Relaxed point defects in Mg2CdSeS2 (Cmc21)

Each is one defect in a periodic cell, named by the atoms that it adds and removes. Nearby atoms may have rearranged, and its site needn't be the most stable one. Unless it was free, the lattice is the bulk crystal's, which may come from another functional.

One interstitial H atom (Cd8HMg16S16Se8, charge +1), loosely relaxed in r2SCAN+rVV10:
49
Lattice="0 -7.112 6.6439 0 -7.112 -6.6439 12.3793 0 0" pbc="T T T"
H 3.616 -6.623 -4.593
S 2.392 -6.093 -4.283
S 4.042 -9.535 -4.195
S 8.333 -9.528 -4.224
S 10.159 -6.008 -4.232
Se 12.345 -9.393 -4.09
Se 6.153 -5.855 -4.133
Cd 6.204 -8.415 -3.415
Mg 2.122 -8.393 -3.261
Mg 10.191 -8.271 -3.305
Mg 8.27 -4.712 -3.348
Cd 11.888 -4.549 -3.258
Mg 4.143 -4.564 -3.235
S 4.045 -11.799 -0.905
S 8.338 -11.799 -0.888
S 2.147 -8.259 -0.854
S 10.21 -8.243 -0.875
S 8.359 -4.693 -0.912
S 2.151 -1.165 -0.877
S 10.233 -1.158 -0.897
Se 12.353 -11.945 -0.754
Se 6.192 -8.389 -0.776
Se 0.016 -4.847 -0.757
S 4.053 -4.699 -0.839
Se 6.186 -1.284 -0.794
Mg 2.141 -13.079 -0.164
Cd 6.198 -12.952 -0.164
Cd 12.353 -9.385 -0.158
Cd 6.228 -5.841 -0.113
Cd 12.373 -2.266 -0.094
Mg 10.198 -13.105 -0.043
Mg 4.049 -9.535 -0.011
Mg 8.336 -9.535 0.001
Mg 2.183 -5.992 0.015
Mg 10.209 -5.978 0.011
Mg 4.05 -2.418 0.01
Mg 8.337 -2.422 -0.023
S 4.055 -9.489 2.432
S 8.361 -9.548 2.443
S 10.217 -5.949 2.444
Se 0.013 -9.322 2.508
S 2.14 -5.964 2.455
Se 6.204 -5.831 2.531
Cd 6.228 -8.371 3.196
Cd 12.365 -4.842 3.223
Mg 2.184 -8.233 3.333
Mg 10.206 -8.212 3.307
Mg 4.056 -4.705 3.294
Mg 8.334 -4.676 3.316

One interstitial H atom (Cd8HMg16S16Se8, atomic moments summing to 0.6 μB), relaxed in r2SCAN+rVV10:
49
Lattice="0 -7.112 6.6439 0 -7.112 -6.6439 12.3793 0 0" pbc="T T T"
S 4.034 -9.525 -4.205
S 8.351 -9.529 -4.201
S 2.176 -5.96 -4.243
S 10.206 -5.959 -4.239
Se 0.003 -9.304 -4.067
Se 6.191 -5.85 -4.093
Cd 0.002 -4.829 -3.558
Cd 6.193 -8.407 -3.441
Mg 2.175 -8.215 -3.325
Mg 10.21 -8.216 -3.323
Mg 4.047 -4.695 -3.335
Mg 8.334 -4.697 -3.329
S 4.052 -11.789 -0.876
S 8.328 -11.791 -0.872
S 2.16 -8.23 -0.881
S 10.222 -8.233 -0.88
S 4.03 -4.687 -0.889
S 8.351 -4.688 -0.884
S 2.162 -1.141 -0.882
S 10.223 -1.145 -0.88
Se 12.378 -11.947 -0.849
Se 6.193 -8.38 -0.782
Se 12.377 -4.81 -0.824
Se 6.193 -1.275 -0.785
Cd 0.002 -9.394 -0.162
Cd 6.188 -12.947 -0.103
Cd 6.19 -5.821 -0.134
Cd 0.004 -2.207 -0.073
Mg 2.156 -13.071 -0.049
Mg 10.223 -13.076 -0.045
Mg 4.041 -9.516 -0.004
Mg 8.342 -9.518 0
Mg 2.179 -5.976 0.032
Mg 10.2 -5.979 0.037
Mg 4.046 -2.415 -0.004
Mg 8.339 -2.417 0.001
H 0.002 -4.84 1.095
S 4.057 -9.541 2.436
S 8.327 -9.545 2.44
Se 0.003 -9.369 2.507
S 2.243 -6.021 2.471
S 10.137 -6.024 2.475
Se 6.189 -5.822 2.523
Cd -0.001 -4.84 3.115
Cd 6.192 -8.37 3.197
Mg 2.174 -8.283 3.32
Mg 10.21 -8.286 3.323
Mg 4.061 -4.684 3.329
Mg 8.317 -4.687 3.334

One interstitial H atom (Cd16HMg32S32Se16, charge -1), relaxed in r2SCAN+rVV10:
97
Lattice="0 -14.2241 0 -12.3793 -7.112 0 0 -7.112 -13.2878" pbc="T T T"
Mg -10.227 -20.176 -13.259
Mg -2.145 -20.192 -13.268
Mg -2.167 -13.08 -13.263
Mg -4.035 -9.532 -13.263
S -8.345 -23.709 -10.878
S -3.995 -16.657 -10.887
S -8.349 -16.621 -10.889
S -10.238 -13.07 -10.897
S -10.218 -20.163 -10.811
S -2.134 -20.196 -10.824
S -2.184 -13.084 -10.817
Se -6.2 -12.929 -10.796
S -4.06 -9.549 -10.816
Se -0.047 -9.398 -10.795
Se -12.365 -23.623 -10.724
Se -6.207 -20.021 -10.716
Cd -6.167 -15.5 -10.183
Cd -6.199 -22.598 -10.058
Mg -10.267 -15.361 -10.062
Cd -0.019 -11.943 -10.067
Cd -12.357 -26.187 -9.981
Mg -10.22 -22.452 -9.953
Mg -4.026 -18.915 -9.959
Mg -2.144 -15.369 -9.954
Mg -8.355 -11.776 -10.038
Mg -2.175 -8.256 -9.959
Mg -8.352 -18.853 -9.89
Mg -4.077 -11.824 -9.882
S -10.395 -15.44 -7.67
Se -6.022 -15.625 -7.568
S -8.368 -11.659 -7.637
S -10.22 -22.396 -7.513
S -3.975 -18.962 -7.521
S -8.353 -18.716 -7.456
S -2.077 -15.397 -7.516
S -4.199 -11.893 -7.459
S -2.219 -8.285 -7.522
Se -0.065 -11.994 -7.419
Se -6.191 -8.314 -7.406
Se -12.223 -12.054 -7.347
Cd -12.309 -23.693 -6.778
Cd -6.234 -19.946 -6.792
Cd -0.078 -9.435 -6.777
Mg -10.2 -20.097 -6.665
Mg -3.941 -16.693 -6.65
Cd -6.528 -13.173 -6.669
Mg -2.248 -13.105 -6.663
Mg -4.095 -9.601 -6.659
Mg -8.342 -9.466 -6.661
Mg -2.076 -6.001 -6.66
Mg -8.331 -16.219 -6.593
Mg -9.882 -13.293 -6.583
H -8.272 -14.271 -6.078
S -10.225 -20.185 -4.21
S -8.338 -16.638 -4.152
S -4.049 -16.62 -4.204
S -2.147 -13.073 -4.209
S -8.341 -9.526 -4.207
S -4.019 -9.518 -4.202
S -2.16 -5.958 -4.207
Se -12.362 -16.468 -4.112
S -10.26 -13.043 -4.148
Se -6.187 -5.817 -4.113
Se -0.015 -2.254 -4.101
Se -6.165 -12.9 -4.037
Cd -12.376 -19.034 -3.467
Cd -6.182 -8.384 -3.47
Cd -6.209 -15.467 -3.425
Mg -10.23 -8.241 -3.351
Cd -0.021 -4.815 -3.429
Mg -8.34 -18.911 -3.339
Mg -10.202 -15.321 -3.312
Mg -2.167 -15.344 -3.329
Mg -8.35 -11.805 -3.307
Mg -4.008 -11.788 -3.316
Mg -2.139 -8.232 -3.334
Mg -4.039 -4.675 -3.339
S -8.346 -18.903 -0.892
S -10.237 -15.339 -0.859
S -2.172 -15.348 -0.88
S -8.343 -11.798 -0.862
S -4.026 -11.808 -0.866
S -10.235 -8.24 -0.903
S -2.137 -8.235 -0.884
S -4.025 -4.681 -0.892
Se -6.174 -15.491 -0.756
Se -0.015 -11.936 -0.804
Se -6.178 -8.392 -0.803
Se -0.014 -4.844 -0.76
Cd -6.186 -5.819 -0.153
Cd -0.015 -2.275 -0.152
Cd -12.376 -16.497 -0.092
Cd -6.188 -12.926 -0.089
Mg -8.342 -16.619 -0.024
Mg -8.344 -9.513 -0.029
Mg -4.016 -9.526 -0.027
Mg -10.239 -5.956 -0.04

One interstitial Ag atom (AgCd8Mg16S16Se8, charge +1), relaxed in r2SCAN+rVV10:
49
Lattice="0 -7.112 6.6439 0 -7.112 -6.6439 12.3793 0 0" pbc="T T T"
S 4.013 -9.53 -4.19
S 8.363 -9.531 -4.187
S 2.152 -5.971 -4.189
S 10.23 -5.97 -4.191
Se 12.378 -9.398 -4.115
Se 6.191 -5.792 -4.068
Cd 0.001 -4.821 -3.444
Cd 6.185 -8.275 -3.315
Mg 2.103 -8.223 -3.304
Mg 10.272 -8.223 -3.304
Mg 4.013 -4.691 -3.298
Mg 8.37 -4.692 -3.297
S 2.169 -8.256 -0.875
S 10.212 -8.257 -0.875
S 2.09 -1.082 -0.909
S 10.289 -1.084 -0.91
Se 0.002 -11.918 -0.789
S 4.054 -11.831 -0.836
S 8.329 -11.832 -0.836
Se 0.002 -4.841 -0.791
S 4.045 -4.696 -0.847
S 8.339 -4.695 -0.846
Se 6.19 -8.455 -0.714
Se 6.191 -1.358 -0.715
Cd 6.192 -12.987 -0.076
Cd 0.001 -9.375 -0.134
Cd 6.193 -5.923 -0.138
Mg 3.884 -2.387 -0.055
Mg 8.496 -2.387 -0.051
Cd 0 -2.3 -0.121
Mg 2.128 -13.057 0.018
Mg 10.254 -13.058 0.016
Mg 4.006 -9.56 0.037
Mg 8.375 -9.561 0.036
Mg 2.144 -5.983 -0.003
Mg 10.24 -5.984 -0.003
Ag 6.188 -3.401 1.377
S 2.149 -5.966 2.433
S 10.236 -5.966 2.433
S 4.021 -9.526 2.479
S 8.361 -9.527 2.478
Se 0.001 -9.394 2.514
Se 6.193 -5.86 2.61
Cd 6.191 -8.494 3.243
Cd 0.003 -4.838 3.207
Mg 2.121 -8.234 3.297
Mg 10.259 -8.234 3.296
Mg 3.987 -4.719 3.383
Mg 8.397 -4.718 3.383

One interstitial Ag atom (AgCd8Mg16S16Se8, charge +3), relaxed in r2SCAN+rVV10:
49
Lattice="0 -7.112 6.6439 0 -7.112 -6.6439 12.3793 0 0" pbc="T T T"
Ag 4.192 -7.171 -5.702
S 2.283 -6.056 -4.337
S 4.062 -9.545 -4.209
S 8.373 -9.547 -4.194
Se 6.117 -6.02 -4.213
S 10.257 -6.006 -4.211
Se 0.001 -9.378 -4.115
Cd 12.337 -4.812 -3.447
Mg 8.379 -4.718 -3.357
Cd 6.261 -8.578 -3.256
Mg 2.14 -8.328 -3.27
Mg 10.233 -8.274 -3.287
Mg 4.073 -4.717 -3.288
S 3.991 -11.744 -0.884
S 8.46 -11.728 -0.889
S 2.139 -8.27 -0.855
S 10.206 -8.171 -0.858
S 4.074 -4.908 -0.886
S 8.27 -4.655 -0.924
S 10.205 -1.163 -0.905
Se 12.216 -11.81 -0.843
Se 0.064 -4.806 -0.822
Se 6.194 -8.44 -0.66
Se 6.047 -1.176 -0.68
S 2.266 -1.073 -0.743
Cd 6.287 -12.674 -0.375
Mg 1.949 -12.884 -0.174
Cd 12.335 -9.279 -0.109
Mg 10.224 -5.889 -0.053
Cd 12.357 -2.261 -0.094
Mg 10.22 -13.144 0.001
Cd 6.261 -5.899 -0.015
Mg 3.996 -2.725 -0.028
Mg 8.323 -2.398 0.034
Mg 4 -9.498 0.079
Mg 8.396 -9.481 0.064
Mg 2.132 -6.038 0.057
S 10.249 -6.015 2.385
S 4.053 -9.561 2.526
S 8.313 -9.55 2.511
S 2.135 -5.978 2.493
Se 0.085 -9.394 2.578
Se 6.226 -5.792 2.638
Cd 6.174 -8.344 3.105
Cd 12.343 -4.824 3.121
Mg 10.236 -8.268 3.302
Mg 4.019 -4.714 3.317
Mg 8.444 -4.698 3.309
Mg 2.227 -8.223 3.388

One interstitial Ag atom (AgCd8Mg16S16Se8, charge -1), relaxed in r2SCAN+rVV10:
49
Lattice="0 -7.112 6.6439 0 -7.112 -6.6439 12.3793 0 0" pbc="T T T"
Ag 4.519 -6.875 -5.01
S 8.328 -9.522 -4.173
S 4.057 -9.417 -4.235
S 10.18 -5.985 -4.219
Se 12.372 -9.4 -4.096
S 2.107 -5.911 -4.14
Cd 12.295 -4.808 -3.438
Mg 2.113 -8.23 -3.315
Mg 10.224 -8.243 -3.324
Cd 6.251 -8.459 -3.216
Se 6.241 -5.763 -3.234
Mg 8.473 -4.608 -3.163
Mg 3.965 -4.577 -3.148
S 3.858 -11.595 -1.284
Se 6.334 -1.443 -1.167
S 2.091 -1.09 -0.961
S 8.226 -11.895 -0.91
S 10.231 -8.274 -0.886
S 2.116 -8.176 -0.894
Se 12.327 -4.811 -0.79
S 10.263 -1.108 -0.844
Se 0.051 -11.984 -0.678
S 8.554 -4.632 -0.73
S 3.894 -4.482 -0.712
Se 6.202 -8.451 -0.587
Cd 6.198 -5.714 -0.427
Cd 5.915 -13.027 -0.326
Mg 3.969 -9.539 -0.092
Cd 0.013 -9.417 -0.135
Cd 0.025 -2.269 -0.116
Mg 4.128 -2.106 -0.073
Mg 2.412 -13.074 -0.012
Mg 10.188 -13.048 -0.028
Mg 8.378 -9.635 -0.046
Mg 2.089 -5.906 -0.039
Mg 8.362 -2.362 0.011
Mg 10.289 -6.034 0.104
S 3.966 -9.556 2.35
Se 6.182 -5.834 2.323
S 8.473 -9.57 2.374
S 2.069 -5.994 2.375
Se 12.359 -9.376 2.524
S 10.251 -5.961 2.532
Cd 6.22 -8.439 2.866
Mg 4.012 -4.685 2.996
Mg 2.137 -8.246 3.265
Cd 0.028 -4.823 3.331
Mg 8.274 -4.733 3.283
Mg 10.238 -8.236 3.366

One interstitial Ag atom (AgCd8Mg16S16Se8, atomic moments summing to 0.6 μB), relaxed in r2SCAN+rVV10:
49
Lattice="0 -7.112 6.6439 0 -7.112 -6.6439 12.3793 0 0" pbc="T T T"
S 2.113 -5.983 -4.238
S 10.27 -5.984 -4.243
Se 6.191 -5.784 -4.181
S 3.957 -9.495 -4.148
S 8.421 -9.495 -4.148
Se 0.001 -9.406 -4.138
Cd 6.189 -8.251 -3.352
Cd 0.001 -4.807 -3.437
Mg 4.001 -4.711 -3.395
Mg 8.382 -4.714 -3.397
Mg 2.073 -8.21 -3.288
Mg 10.307 -8.21 -3.292
S 3.942 -4.725 -0.972
S 8.444 -4.725 -0.975
S 4.035 -11.794 -0.868
S 8.346 -11.793 -0.867
S 2.129 -8.267 -0.864
S 10.25 -8.265 -0.867
S 2.146 -1.121 -0.911
S 10.232 -1.123 -0.911
Se 0.002 -11.955 -0.818
Se 0.002 -4.826 -0.785
Se 6.19 -8.31 -0.736
Se 6.189 -1.381 -0.703
Cd 6.191 -13.008 -0.226
Cd 0 -2.262 -0.154
Cd 12.377 -9.427 -0.095
Cd 6.194 -5.711 -0.117
Mg 2.147 -13.078 -0.026
Mg 10.236 -13.079 -0.03
Mg 4.044 -9.514 -0.017
Mg 8.337 -9.512 -0.018
Mg 2.128 -5.993 -0.017
Mg 10.257 -5.993 -0.016
Mg 3.939 -2.473 -0.02
Mg 8.437 -2.476 -0.02
Ag 6.188 -3.402 1.476
S 4.02 -9.547 2.415
S 8.364 -9.549 2.414
S 2.159 -5.974 2.423
S 10.224 -5.972 2.424
Se 0.001 -9.37 2.55
Se 6.192 -5.929 2.661
Cd 0.002 -4.846 3.176
Cd 6.193 -8.515 3.277
Mg 2.167 -8.249 3.292
Mg 10.214 -8.248 3.292
Mg 4.013 -4.706 3.347
Mg 8.369 -4.704 3.348

One interstitial Ag atom (AgCd16Mg32S32Se16, charge +2, atomic moments summing to 0.7 μB), relaxed in r2SCAN+rVV10:
97
Lattice="0 -14.2241 0 -12.3793 -7.112 0 0 -7.112 -13.2878" pbc="T T T"
Mg -8.349 -23.776 -13.268
Mg -10.211 -20.228 -13.286
Mg -8.343 -16.651 -13.253
Mg -4.043 -16.663 -13.272
Mg -10.224 -13.101 -13.267
Mg -4.013 -9.548 -13.284
S -10.238 -20.206 -10.857
S -2.175 -20.19 -10.859
S -2.125 -13.083 -10.863
S -8.342 -23.744 -10.833
S -8.347 -16.653 -10.798
S -4.06 -16.628 -10.811
Se -0.009 -16.482 -10.755
S -10.231 -13.083 -10.816
S -4.018 -9.51 -10.85
Se -6.17 -20.064 -10.744
Se -12.348 -16.492 -10.715
Se -6.183 -12.915 -10.705
Cd -0.026 -19.043 -10.156
Cd -6.179 -22.622 -10.089
Cd -12.369 -19.06 -10.074
Cd -6.213 -15.475 -10.125
Mg -10.232 -22.473 -9.969
Mg -8.339 -18.964 -10.005
Mg -4.04 -18.912 -9.952
Mg -2.157 -15.349 -9.971
Mg -8.356 -11.785 -9.975
Mg -3.99 -11.784 -10.022
Mg -2.14 -8.234 -9.977
Mg -10.201 -15.344 -9.934
S -8.336 -19.09 -7.567
S -3.916 -11.748 -7.566
S -10.248 -22.512 -7.526
S -4.087 -18.887 -7.507
S -2.207 -15.338 -7.524
S -8.37 -11.805 -7.511
S -2.119 -8.222 -7.528
Se -0.133 -4.767 -7.489
Se -12.34 -19.035 -7.418
Se -6.279 -15.457 -7.355
S -10.152 -15.329 -7.433
Se -6.179 -8.445 -7.431
Cd -6.065 -12.754 -6.925
Cd -0.047 -16.454 -6.774
Mg -10.407 -12.952 -6.758
Cd -6.161 -20.132 -6.733
Mg -8.377 -16.899 -6.701
Cd 0.001 -9.374 -6.728
Mg -10.248 -20.261 -6.626
Mg -4.053 -16.628 -6.603
Mg -2.097 -13.08 -6.636
Mg -8.351 -9.513 -6.63
Mg -3.998 -9.489 -6.645
Mg -2.211 -5.959 -6.643
Ag -8.149 -14.283 -5.6
S -10.147 -13.13 -4.266
S -10.227 -20.205 -4.188
S -8.338 -16.666 -4.223
S -4.005 -16.667 -4.178
S -2.146 -13.114 -4.2
Se -6.219 -12.999 -4.158
S -8.331 -9.521 -4.19
S -4.053 -9.543 -4.206
S -2.145 -6.002 -4.203
Se -12.346 -9.398 -4.119
Se -0.016 -9.409 -4.089
Se -6.18 -5.835 -4.085
Cd -12.376 -19.083 -3.406
Cd -6.185 -8.388 -3.397
Cd -0.031 -4.826 -3.449
Mg -8.341 -18.968 -3.287
Cd -6.128 -15.605 -3.338
Mg -10.26 -15.422 -3.286
Mg -2.121 -15.383 -3.303
Mg -8.332 -11.756 -3.271
Mg -3.989 -11.802 -3.334
Mg -2.168 -8.274 -3.307
Mg -10.208 -8.248 -3.295
Mg -4.02 -4.724 -3.297
S -8.338 -18.936 -0.856
S -10.223 -15.389 -0.874
S -2.131 -15.387 -0.87
S -8.335 -11.814 -0.856
S -4.048 -11.823 -0.907
S -10.214 -8.262 -0.857
S -2.166 -8.273 -0.874
S -4.029 -4.713 -0.863
Se -12.351 -11.965 -0.805
Se 0.001 -11.965 -0.761
Se -6.187 -15.52 -0.738
Se -6.192 -8.403 -0.745
Cd -6.183 -12.951 -0.094
Cd -12.358 -9.397 -0.097
Cd -0.01 -9.4 -0.118
Cd -6.18 -5.841 -0.093
Mg -2.164 -13.105 -0.011
Mg -2.138 -5.996 -0.014

One interstitial Al atom (AlCd8Mg16S16Se8, charge +3), loosely relaxed in r2SCAN+rVV10:
49
Lattice="0 -7.112 6.6439 0 -7.112 -6.6439 12.3793 0 0" pbc="T T T"
Al 4.611 -7.428 -5.186
S 2.72 -6.325 -4.575
S 4.159 -9.479 -4.288
S 8.396 -9.544 -4.223
Se 6.245 -6.009 -4.193
S 10.177 -6.006 -4.201
Se 12.364 -9.415 -4.123
Mg 2.104 -8.376 -3.312
Mg 10.259 -8.266 -3.291
Mg 4.135 -4.733 -3.326
Mg 8.366 -4.71 -3.27
Cd 11.988 -4.576 -3.313
Cd 6.487 -8.581 -3.032
S 3.986 -11.735 -0.968
S 8.464 -11.693 -0.883
S 2.079 -8.286 -0.913
S 10.139 -8.185 -0.877
S 4.034 -4.918 -0.926
S 8.248 -4.637 -0.86
S 2.024 -1.22 -0.93
S 10.075 -1.137 -0.882
Se 12.319 -11.932 -0.785
Se 12.37 -4.826 -0.785
Se 5.844 -1.087 -0.557
Se 6.133 -8.435 -0.531
Cd 6.262 -12.604 -0.438
Mg 2.074 -13.103 -0.299
Cd 12.27 -9.371 -0.208
Mg 3.781 -2.688 -0.213
Cd 12.21 -2.265 -0.111
Mg 10.226 -13.119 0.006
Mg 2.081 -6.057 -0.001
Cd 6.219 -5.852 -0.006
Mg 10.177 -5.918 -0.01
Mg 8.177 -2.353 0.007
Mg 3.899 -9.53 0.057
Mg 8.378 -9.484 0.136
S 2.147 -5.974 2.434
S 10.24 -5.986 2.411
S 3.981 -9.585 2.505
Se 12.31 -9.32 2.45
S 8.24 -9.547 2.576
Se 6.245 -5.801 2.648
Cd 6.084 -8.349 3.099
Cd 12.354 -4.852 3.204
Mg 2.08 -8.264 3.289
Mg 10.162 -8.214 3.332
Mg 4.042 -4.753 3.257
Mg 8.456 -4.68 3.319

One interstitial Al atom (AlCd8Mg16S16Se8, charge +1), loosely relaxed in r2SCAN+rVV10:
49
Lattice="0 -7.112 6.6439 0 -7.112 -6.6439 12.3793 0 0" pbc="T T T"
Al 0.016 -7.043 -5.235
S 4.078 -9.56 -4.232
S 8.351 -9.557 -4.234
S 2.072 -6.029 -4.199
S 10.367 -6.024 -4.197
Se 6.217 -5.871 -4.137
Se 0.023 -9.432 -3.967
Cd 6.214 -8.416 -3.455
Mg 4.083 -4.727 -3.333
Mg 8.349 -4.724 -3.334
Mg 2.261 -8.338 -3.234
Mg 10.165 -8.338 -3.228
Cd 0.034 -4.583 -3.223
S 2.292 -1.194 -0.973
S 10.148 -1.191 -0.971
S 4.084 -11.803 -0.904
S 8.336 -11.801 -0.901
S 4.072 -4.732 -0.909
S 8.357 -4.733 -0.91
Se 6.214 -8.409 -0.814
S 2.204 -8.233 -0.83
S 10.225 -8.233 -0.827
Se 6.219 -1.297 -0.811
Se 0.02 -11.934 -0.743
Se 0.024 -4.792 -0.649
Cd 0.027 -9.368 -0.195
Cd 0.037 -2.19 -0.211
Mg 2.241 -13.126 -0.133
Mg 10.175 -13.125 -0.131
Cd 6.209 -12.98 -0.146
Cd 6.214 -5.871 -0.136
Mg 4.088 -9.543 -0.012
Mg 8.34 -9.541 -0.008
Mg 2.208 -5.963 0.027
Mg 10.22 -5.962 0.03
Mg 4.112 -2.468 -0.033
Mg 8.328 -2.467 -0.037
S 4.083 -9.597 2.41
S 8.35 -9.593 2.414
Se 0.026 -9.295 2.486
S 2.188 -5.974 2.455
S 10.237 -5.969 2.458
Se 6.213 -5.876 2.511
Cd 6.214 -8.423 3.191
Mg 2.243 -8.267 3.251
Mg 10.189 -8.261 3.257
Cd 0.025 -4.941 3.262
Mg 4.09 -4.713 3.299
Mg 8.333 -4.711 3.302

One interstitial Al atom (AlCd8Mg16S16Se8, charge -1), relaxed in r2SCAN+rVV10:
49
Lattice="0 -7.112 6.6439 0 -7.112 -6.6439 12.3793 0 0" pbc="T T T"
Se 6.201 -5.815 -4.286
S 2.13 -6.039 -4.25
S 10.262 -6.031 -4.248
Se 0 -9.398 -4.08
Mg 4.068 -4.782 -3.464
Mg 8.327 -4.776 -3.451
Mg 2.161 -8.297 -3.358
Cd 0.007 -4.908 -3.418
Mg 10.23 -8.286 -3.348
Cd 6.187 -8.213 -2.893
S 3.976 -4.822 -1.068
S 8.416 -4.805 -1.053
S 2.092 -1.078 -0.964
S 10.274 -1.08 -0.954
Se 0.002 -11.973 -0.87
S 2.172 -8.272 -0.913
S 10.223 -8.267 -0.905
S 3.974 -11.657 -0.81
S 8.408 -11.653 -0.805
Se 0.006 -4.812 -0.77
Se 6.18 -1.422 -0.483
Cd 6.193 -12.95 -0.39
Se 6.199 -7.898 -0.286
Cd 0.007 -9.432 -0.219
Mg 3.835 -2.584 -0.241
Mg 8.527 -2.573 -0.201
Cd 12.374 -2.247 -0.073
Mg 2.15 -13.05 -0.028
Mg 10.232 -13.048 -0.026
Mg 2.158 -5.991 -0.046
Mg 10.231 -5.988 -0.041
Mg 4.136 -9.38 0.066
Mg 8.259 -9.379 0.071
Cd 6.194 -5.064 0.415
Al 6.151 -2.798 1.853
S 3.581 -2.743 2.142
S 8.771 -2.706 2.182
Se 12.376 -9.505 2.447
S 2.126 -6.09 2.396
S 10.251 -6.077 2.402
S 4.022 -9.559 2.51
S 8.365 -9.558 2.513
Cd 0.003 -4.863 3.102
Se 6.192 -6.001 3.233
Mg 2.086 -8.328 3.266
Mg 10.292 -8.317 3.275
Cd 6.194 -8.585 3.377
Mg 3.93 -4.778 3.395
Mg 8.447 -4.76 3.397

One interstitial Al atom (AlCd8Mg16S16Se8, atomic moments summing to 0.5 μB), relaxed in r2SCAN+rVV10:
49
Lattice="0 -7.112 6.6439 0 -7.112 -6.6439 12.3793 0 0" pbc="T T T"
Al 0.012 -6.498 -4.966
S 9.999 -6.169 -4.362
S 4.08 -9.616 -4.258
S 8.348 -9.623 -4.261
S 2.419 -6.151 -4.347
Se 6.214 -5.886 -4.145
Se 0.028 -9.523 -3.706
Cd 6.216 -8.447 -3.519
Mg 10.158 -8.357 -3.266
Mg 2.271 -8.346 -3.265
Mg 4.114 -4.723 -3.342
Mg 8.32 -4.727 -3.345
Cd 0.037 -4.589 -3.05
S 4.101 -11.777 -0.964
S 8.317 -11.775 -0.967
S 2.28 -1.243 -1.031
S 10.156 -1.248 -1.036
Se 6.215 -8.432 -0.864
S 4.062 -4.754 -0.913
S 8.372 -4.758 -0.916
S 2.201 -8.185 -0.837
S 10.227 -8.187 -0.839
Se 6.218 -1.299 -0.805
Se 0.02 -12.069 -0.563
Se 0.028 -4.497 -0.478
Cd 0.025 -9.423 -0.303
Mg 2.362 -13.225 -0.174
Mg 10.055 -13.229 -0.189
Cd 6.216 -5.902 -0.186
Cd 6.21 -12.962 -0.15
Mg 4.088 -2.482 -0.053
Mg 8.347 -2.485 -0.056
Mg 4.071 -9.524 -0.039
Mg 8.357 -9.524 -0.038
Mg 2.114 -5.9 0.026
Mg 10.321 -5.901 0.024
Cd 0.028 -1.672 0.225
S 4.089 -9.597 2.383
S 8.343 -9.599 2.385
Se 0.029 -9.363 2.403
S 2.182 -6.01 2.467
S 10.25 -6.01 2.467
Se 6.213 -5.928 2.466
Cd 6.215 -8.454 3.191
Mg 2.197 -8.317 3.208
Mg 10.238 -8.319 3.204
Cd 0.027 -4.985 3.339
Mg 4.101 -4.76 3.253
Mg 8.326 -4.764 3.251

One interstitial Al atom (AlCd8Mg16S16Se8, charge +2, atomic moments summing to 0.5 μB), loosely relaxed in r2SCAN+rVV10:
49
Lattice="0 -7.112 6.6439 0 -7.112 -6.6439 12.3793 0 0" pbc="T T T"
Al 4.264 -7.191 -5.16
S 4.069 -9.333 -4.25
S 2.283 -6.072 -4.27
S 8.387 -9.576 -4.245
Se 12.343 -9.44 -4.163
S 10.193 -6.019 -4.219
Se 6.092 -5.945 -4.17
Cd 12.284 -4.816 -3.446
Mg 10.24 -8.285 -3.326
Mg 8.365 -4.711 -3.326
Cd 6.43 -8.525 -3.18
Mg 1.99 -8.319 -3.219
Mg 4.018 -4.622 -3.228
S 8.404 -11.765 -0.896
S 4.004 -11.735 -0.937
S 10.182 -8.248 -0.899
S 8.294 -4.711 -0.907
S 2.059 -1.182 -0.901
S 10.161 -1.156 -0.913
Se 12.328 -11.95 -0.787
S 2.092 -8.276 -0.832
Se 12.371 -4.878 -0.83
S 4.046 -4.802 -0.831
Se 6.119 -1.249 -0.722
Se 6.163 -8.419 -0.638
Cd 6.231 -12.828 -0.442
Mg 2.094 -13.081 -0.169
Mg 3.945 -2.516 -0.177
Cd 12.276 -2.328 -0.178
Cd 12.294 -9.405 -0.12
Mg 10.218 -13.135 -0.012
Mg 2.101 -6.01 0.026
Mg 10.204 -5.979 -0.04
Cd 6.229 -5.855 -0.025
Mg 8.301 -2.431 -0.043
Mg 3.966 -9.519 0.061
Mg 8.364 -9.525 0.053
S 10.222 -6.03 2.395
S 8.274 -9.563 2.482
S 4.027 -9.517 2.498
Se 12.365 -9.413 2.519
S 2.128 -5.941 2.455
Se 6.188 -5.778 2.615
Cd 6.171 -8.352 3.224
Cd 12.316 -4.865 3.208
Mg 10.199 -8.287 3.298
Mg 2.109 -8.233 3.302
Mg 4.004 -4.672 3.276
Mg 8.415 -4.718 3.303

One interstitial Cl atom (Cd8ClMg16S16Se8, charge -1), loosely relaxed in r2SCAN+rVV10:
49
Lattice="0 -7.112 6.6439 0 -7.112 -6.6439 12.3793 0 0" pbc="T T T"
Cl 3.939 -7.274 -5.411
S 8.376 -9.515 -4.186
S 10.199 -5.966 -4.215
Se 0.105 -9.332 -4.086
Se 6.302 -5.783 -3.965
S 1.847 -5.733 -4.016
Mg 2.362 -8.15 -3.504
Cd 6.153 -8.444 -3.446
Mg 3.987 -4.715 -3.377
Mg 10.282 -8.235 -3.345
Mg 8.409 -4.65 -3.256
Cd 12.158 -4.645 -3.283
S 2.208 -8.216 -0.998
S 2.035 -1.211 -1.042
S 8.344 -11.797 -0.872
S 10.248 -8.244 -0.901
S 4.038 -4.617 -0.909
Se 6.258 -1.327 -0.862
S 10.216 -1.098 -0.865
Se 0.071 -11.963 -0.809
S 4.06 -11.832 -0.841
Se 6.221 -8.363 -0.777
S 8.376 -4.689 -0.82
Se 12.324 -4.818 -0.659
Cd 0.069 -9.389 -0.236
Cd 6.154 -5.785 -0.153
Mg 4.051 -9.533 -0.097
Mg 2.177 -5.953 -0.089
Cd 12.348 -2.252 -0.09
Cd 6.219 -12.994 -0.025
Mg 10.265 -13.03 -0.015
Mg 8.368 -9.523 -0.017
Mg 8.363 -2.408 0.015
Mg 2.184 -13.172 0.118
Mg 10.21 -6.005 0.065
Mg 4.012 -2.331 0.082
S 4.037 -9.556 2.356
S 8.405 -9.528 2.424
Se 12.28 -9.314 2.421
S 2.158 -6.057 2.363
Se 6.26 -5.932 2.511
S 10.249 -5.908 2.496
S 4.111 -2.775 2.579
Cd 6.202 -8.483 3.15
Mg 2.099 -8.337 3.205
Cd 0.094 -4.802 3.172
Mg 10.209 -8.176 3.339
Mg 8.328 -4.677 3.332
Mg 4.073 -4.978 3.409
